Relaxed surfaces of Pt2I3Cl (P21)

Miller indices refer to the conventional cell with roughly a = 6.6 Å, b = 8.8 Å, c = 6.8 Å, beta = 103.0°. A slab's termination, or an adsorbate's site, needn't be the most stable one. Unless it was free, the lattice is the bulk crystal's, which may come from another functional.

A (100) slab with CO added as an adsorbate (1 C, 4 Cl, 12 I, 1 O and 8 Pt atoms), relaxed in r2SCAN with the first 16 atoms held:
26
Lattice="6.8396 0 0 0 8.9706 0 0 0 26.5554" pbc="T T F"
I 4.063 7.331 5.887
Cl 0.655 6.26 6.112
Pt 5.553 5.723 7.344
Pt 1.954 7.781 7.383
I 3.218 0.624 8.717
I 0.004 3.859 8.651
I 3.605 5.081 8.885
I 6.822 8.342 8.98
Pt 1.279 1.234 10.294
Pt 4.879 3.302 10.257
Cl 6.178 1.777 11.537
I 2.758 2.868 11.736
I 2.586 7.353 12.319
Cl 6.005 6.262 12.519
Pt 4.064 5.72 13.761
Pt 0.465 7.787 13.798
I 1.716 0.738 15.013
I 1.975 4.974 15.088
I 5.296 4.011 15.35
I 5.44 8.253 15.541
Pt 6.818 1.026 16.888
Pt 3.282 3.751 17.028
I 1.13 2.908 18.318
Cl 5.229 0.839 18.551
C 4.234 3.562 18.623
O 4.699 3.761 19.643

A (100) slab with CO added as an adsorbate (1 C, 4 Cl, 12 I, 1 O and 8 Pt atoms), relaxed in r2SCAN with the first 16 atoms held:
26
Lattice="6.8396 0 0 0 8.9706 0 0 0 26.5554" pbc="T T F"
I 4.063 7.331 5.887
Cl 0.655 6.26 6.112
Pt 5.553 5.723 7.344
Pt 1.954 7.781 7.383
I 3.218 0.624 8.717
I 0.004 3.859 8.651
I 3.605 5.081 8.885
I 6.822 8.342 8.98
Pt 1.279 1.234 10.294
Pt 4.879 3.302 10.257
Cl 6.178 1.777 11.537
I 2.758 2.868 11.736
I 2.586 7.353 12.319
Cl 6.005 6.262 12.519
Pt 4.064 5.72 13.761
Pt 0.465 7.787 13.798
I 1.794 0.849 14.693
I 5.249 3.76 15.072
I 2.055 5.121 15.284
I 5.506 7.98 15.734
Pt 3.24 3.268 16.642
Pt 6.622 0.809 17.402
C 1.295 8.752 17.522
O 2.165 8.059 17.777
Cl 4.509 1.745 17.941
I 1.186 2.94 18.32

A (100) slab with CO added as an adsorbate (1 C, 4 Cl, 12 I, 1 O and 8 Pt atoms), relaxed in r2SCAN with the first 16 atoms held:
26
Lattice="6.8396 0 0 0 8.9706 0 0 0 26.5554" pbc="T T F"
I 4.063 7.331 5.887
Cl 0.655 6.26 6.112
Pt 5.553 5.723 7.344
Pt 1.954 7.781 7.383
I 3.218 0.624 8.717
I 0.004 3.859 8.651
I 3.605 5.081 8.885
I 6.822 8.342 8.98
Pt 1.279 1.234 10.294
Pt 4.879 3.302 10.257
Cl 6.178 1.777 11.537
I 2.758 2.868 11.736
I 2.586 7.353 12.319
Cl 6.005 6.262 12.519
Pt 4.064 5.72 13.761
Pt 0.465 7.787 13.798
I 5.361 3.86 15.077
I 1.736 0.602 15.162
I 2.126 5.111 15.339
I 5.336 8.351 15.395
Pt 6.628 1.245 16.705
Pt 3.39 3.299 16.675
Cl 4.688 1.774 17.942
I 1.28 2.844 18.171
C 6.469 0.622 21.392
O 6.065 1.057 22.35

A (100) slab (4 Cl, 12 I and 8 Pt atoms), relaxed in r2SCAN with the first 16 atoms held:
24
Lattice="6.8396 0 0 0 8.9706 0 0 0 26.5554" pbc="T T F"
I 4.063 7.331 5.887
Cl 0.655 6.26 6.112
Pt 5.553 5.723 7.344
Pt 1.954 7.781 7.383
I 3.218 0.624 8.717
I 0.004 3.859 8.651
I 3.605 5.081 8.885
I 6.822 8.342 8.98
Pt 1.279 1.234 10.294
Pt 4.879 3.302 10.257
Cl 6.178 1.777 11.537
I 2.758 2.868 11.736
I 2.586 7.353 12.319
Cl 6.005 6.262 12.519
Pt 4.064 5.72 13.761
Pt 0.465 7.787 13.798
I 5.358 3.849 15.071
I 1.737 0.597 15.17
I 2.127 5.109 15.339
I 5.346 8.332 15.416
Pt 6.631 1.236 16.715
Pt 3.391 3.296 16.675
Cl 4.689 1.773 17.944
I 1.282 2.846 18.166

A (100) slab (4 Cl, 12 I and 8 Pt atoms), relaxed in HSE06+D4 with the first 16 atoms held:
24
Lattice="6.8396 0 0 0 8.9706 0 0 0 26.5554" pbc="T T F"
I 4.063 7.331 5.887
Cl 0.655 6.26 6.112
Pt 5.553 5.723 7.344
Pt 1.954 7.781 7.383
I 3.218 0.624 8.717
I 0.004 3.859 8.651
I 3.605 5.081 8.885
I 6.822 8.342 8.98
Pt 1.279 1.234 10.294
Pt 4.879 3.302 10.257
Cl 6.178 1.777 11.537
I 2.758 2.868 11.736
I 2.586 7.353 12.319
Cl 6.005 6.262 12.519
Pt 4.064 5.72 13.761
Pt 0.465 7.787 13.798
I 5.36 3.869 15.024
I 1.743 0.588 15.123
I 2.12 5.079 15.286
I 5.338 8.382 15.357
Pt 6.642 1.243 16.644
Pt 3.398 3.293 16.603
Cl 4.701 1.786 17.862
I 1.281 2.854 18.075

A (100) slab with CO added as an adsorbate (1 C, 4 Cl, 12 I, 1 O and 8 Pt atoms), relaxed in HSE06+D4 with the first 16 atoms held:
26
Lattice="6.8396 0 0 0 8.9706 0 0 0 26.5554" pbc="T T F"
I 4.063 7.331 5.887
Cl 0.655 6.26 6.112
Pt 5.553 5.723 7.344
Pt 1.954 7.781 7.383
I 3.218 0.624 8.717
I 0.004 3.859 8.651
I 3.605 5.081 8.885
I 6.822 8.342 8.98
Pt 1.279 1.234 10.294
Pt 4.879 3.302 10.257
Cl 6.178 1.777 11.537
I 2.758 2.868 11.736
I 2.586 7.353 12.319
Cl 6.005 6.262 12.519
Pt 4.064 5.72 13.761
Pt 0.465 7.787 13.798
I 1.715 0.739 14.96
I 1.969 4.921 15.01
I 5.298 4.042 15.324
I 5.434 8.288 15.492
Pt 6.819 1.033 16.825
Pt 3.271 3.756 16.952
I 1.124 2.927 18.224
Cl 5.227 0.863 18.471
C 4.226 3.557 18.552
O 4.696 3.749 19.56
